Relaxed crystal structures

Ca5GeP2 (P63/mmc), relaxed in r2SCAN:
{"group": "P6_3/mmc", "cell": {"a": 4.683, "c": 23.997}, "sites": [["Ca", "2a", 0, 0, 0], ["Ca", "4f", "1/3", "2/3", 0.1014], ["Ca", "4f", "1/3", "2/3", 0.6909], ["Ge", "2c", "1/3", "2/3", 0.25], ["P", "4f", "1/3", "2/3", 0.5669]]}

Ca5GeP2 (Pnma), relaxed in r2SCAN:
{"group": "Pnma", "cell": {"a": 12.597, "b": 8.829, "c": 7.589}, "sites": [["Ca", "8d", 0.1052, 0.0217, 0.1546], ["Ca", "4c", 0.2178, 0.25, 0.7992], ["Ca", "4c", 0.3085, 0.25, 0.3173], ["Ca", "4c", 0.0008, 0.25, 0.5392], ["P", "8d", 0.3269, 0.0017, 0.0194], ["Ge", "4c", 0.4966, 0.25, 0.5486]]}

Ca5GeP2 (Cmcm), relaxed in r2SCAN:
{"group": "Cmcm", "cell": {"a": 14.889, "b": 8.332, "c": 6.684}, "sites": [["Ca", "8e", 0.3339, 0, 0], ["Ca", "4c", 0, 0.2664, 0.25], ["Ca", "8g", 0.1408, 0.8652, 0.25], ["Ge", "4c", 0, 0.6307, 0.25], ["P", "8g", 0.3097, 0.6896, 0.25]]}

Ca5GeP2 (P21/c), relaxed in r2SCAN:
{"group": "P2_1/c", "cell": {"a": 8.873, "b": 8.067, "c": 12.231, "beta": 91.2}, "sites": [["Ca", "4e", 0.0338, 0.2102, 0.0581], ["Ca", "4e", 0.468, 0.1117, 0.1246], ["Ca", "4e", 0.2215, 0.8087, 0.2166], ["Ca", "4e", 0.2057, 0.3712, 0.298], ["Ca", "4e", 0.293, 0.5495, -0.0115], ["Ge", "4e", 0.0306, 0.0619, 0.3366], ["P", "4e", 0.531, -0.0509, 0.3255], ["P", "4e", 0.2543, 0.5704, 0.4908]]}

Ca5GeP2 (C2/c), relaxed in r2SCAN:
{"group": "C2/c", "cell": {"a": 14.83, "b": 8.114, "c": 7.064, "beta": 89.49}, "sites": [["Ca", "4e", 0, 0.2305, 0.25], ["Ca", "8f", 0.1409, 0.3705, 0.6639], ["Ca", "8f", 0.1655, 0.0356, 0.9954], ["Ge", "4e", 0, 0.8621, 0.25], ["P", "8f", 0.192, 0.3076, 0.2678]]}

Ca5GeP2 (Pnma), relaxed in r2SCAN:
{"group": "Pnma", "cell": {"a": 7.38, "b": 4.677, "c": 25.309}, "sites": [["Ca", "4c", 0.8486, 0.25, 0.0251], ["Ca", "4c", 0.8343, 0.75, 0.1845], ["Ca", "4c", 0.8493, 0.75, 0.8678], ["Ca", "4c", 0.0013, 0.75, 0.4231], ["Ca", "4c", 0.009, 0.25, 0.2759], ["P", "4c", 0.7327, 0.75, 0.9742], ["P", "4c", 0.7338, 0.25, 0.1298], ["Ge", "4c", 0.7426, 0.75, 0.3004]]}

Ca5GeP2 (Pnma), relaxed in r2SCAN:
{"group": "Pnma", "cell": {"a": 7.137, "b": 14.86, "c": 8.094}, "sites": [["Ca", "8d", 0.6576, 0.8935, 0.1218], ["Ca", "8d", 0.9912, 0.9126, 0.7908], ["Ca", "4c", 0.2699, 0.75, 0.9803], ["P", "8d", 0.2664, 0.9419, 0.0563], ["Ge", "4c", 0.2241, 0.75, 0.6121]]}

Ca5GeP2 (C2), relaxed in r2SCAN:
{"group": "C2", "cell": {"a": 8.446, "b": 14.32, "c": 7.067, "beta": 90.51}, "sites": [["Ca", "2a", 0, 0, 0], ["Ca", "2a", 0, 0.2952, 0], ["Ca", "2b", 0, 0.3417, 0.5], ["Ca", "2b", 0, 0.9654, 0.5], ["Ca", "4c", 0.1404, 0.5149, 0.8128], ["Ca", "4c", 0.1432, 0.7894, 0.794], ["Ca", "4c", 0.2227, 0.1499, 0.6631], ["Ge", "4c", 0.1902, 0.8375, 0.2385], ["P", "4c", 0.1188, 0.1486, 0.2669], ["P", "4c", 0.1847, 0.4668, 0.2305]]}

Ca5GeP2 (I-4m2), relaxed in r2SCAN:
{"group": "I-4m2", "cell": {"a": 4.945, "c": 20.292}, "sites": [["Ge", "2a", 0, 0, 0], ["Ca", "4f", 0, 0.5, 0.0772], ["Ca", "4f", 0, 0.5, 0.8991], ["Ca", "2c", 0, 0.5, 0.25], ["P", "4e", 0, 0, 0.3362]]}

Ca5GeP2 (P21/m), relaxed in r2SCAN:
{"group": "P2_1/m", "cell": {"a": 8.447, "b": 14.384, "c": 7, "beta": 90.51}, "sites": [["Ca", "2e", 0.0287, 0.75, 0.3233], ["Ca", "2e", 0.4762, 0.75, 0.6604], ["Ca", "4f", 0.6084, 0.8882, 0.1816], ["Ca", "4f", 0.8892, 0.8856, 0.7739], ["Ca", "4f", 0.7577, 0.1017, 0.0032], ["Ca", "4f", 0.7438, 0.0644, 0.4995], ["P", "2e", 0.1381, 0.75, 0.7264], ["P", "2e", 0.3756, 0.75, 0.2596], ["P", "4f", 0.5572, 0.9352, 0.7644], ["Ge", "4f", 0.9354, 0.9369, 0.2375]]}

Ca5GeP2 (I4/mcm), relaxed in r2SCAN:
{"group": "I4/mcm", "cell": {"a": 7.762, "c": 13.872}, "sites": [["Ca", "4c", 0, 0, 0], ["Ca", "16l", 0.1606, 0.6606, 0.1321], ["Ge", "4a", 0, 0, 0.25], ["P", "8h", 0.3483, 0.8483, 0]]}

Ca5GeP2 (P212121), relaxed in r2SCAN:
{"group": "P2_12_12_1", "cell": {"a": 12.509, "b": 8.789, "c": 7.637}, "sites": [["Ca", "4a", 0.1054, 0.0199, 0.4031], ["Ca", "4a", 0.0892, 0.4755, 0.4265], ["Ca", "4a", 0.2154, 0.2574, 0.0631], ["Ca", "4a", 0.3078, 0.2593, 0.5779], ["Ca", "4a", 0.0024, 0.2546, 0.7949], ["Ge", "4a", 0.3366, 0.0026, 0.2873], ["P", "4a", 0.318, 0.4976, 0.2805], ["P", "4a", 0.4956, 0.25, 0.7976]]}

Ca5GeP2 (Cmce), relaxed in r2SCAN:
{"group": "Cmce", "cell": {"a": 15.557, "b": 7.477, "c": 7.541}, "sites": [["Ca", "4a", 0, 0, 0], ["Ca", "16g", 0.152, 0.1691, 0.3344], ["Ge", "4b", 0.5, 0, 0], ["P", "8d", 0.1899, 0, 0]]}

Ca5GeP2 (Pbcm), relaxed in r2SCAN:
{"group": "Pbcm", "cell": {"a": 7.567, "b": 7.592, "c": 15.336}, "sites": [["Ca", "4d", 0.7703, -0.02, 0.25], ["Ge", "4d", 0.1807, 0.0696, 0.25], ["P", "8e", 0.7446, 0.0014, 0.0599], ["Ca", "8e", 0.0705, 0.8252, 0.1031], ["Ca", "8e", 0.5919, 0.6553, 0.0971]]}

Ca5GeP2 (P21/c), relaxed in r2SCAN:
{"group": "P2_1/n", "cell": {"a": 7.656, "b": 12.484, "c": 8.775, "beta": 90.86}, "sites": [["Ca", "4e", 0.1705, 0.0971, 0.0239], ["Ca", "4e", 0.16, 0.0982, 0.4793], ["Ca", "4e", 0.813, 0.2144, 0.2486], ["Ca", "4e", 0.3286, 0.308, 0.2545], ["Ca", "4e", 0.5429, 1.0011, 0.2506], ["Ge", "4e", 0.0349, 0.3275, 0.0028], ["P", "4e", 1.034, 0.33, 0.4953], ["P", "4e", 0.5474, 0.4956, 0.2528]]}

Ca5GeP2 (C2/c), relaxed in r2SCAN+rVV10:
{"group": "C2/c", "cell": {"a": 14.804, "b": 8.1, "c": 7, "beta": 89.45}, "sites": [["Ca", "4e", 0, 0.2315, 0.25], ["Ca", "8f", 0.1406, 0.3707, 0.667], ["Ca", "8f", 0.1658, 0.0339, 0.9959], ["Ge", "4e", 0, 0.8629, 0.25], ["P", "8f", 0.1921, 0.3074, 0.2676]]}
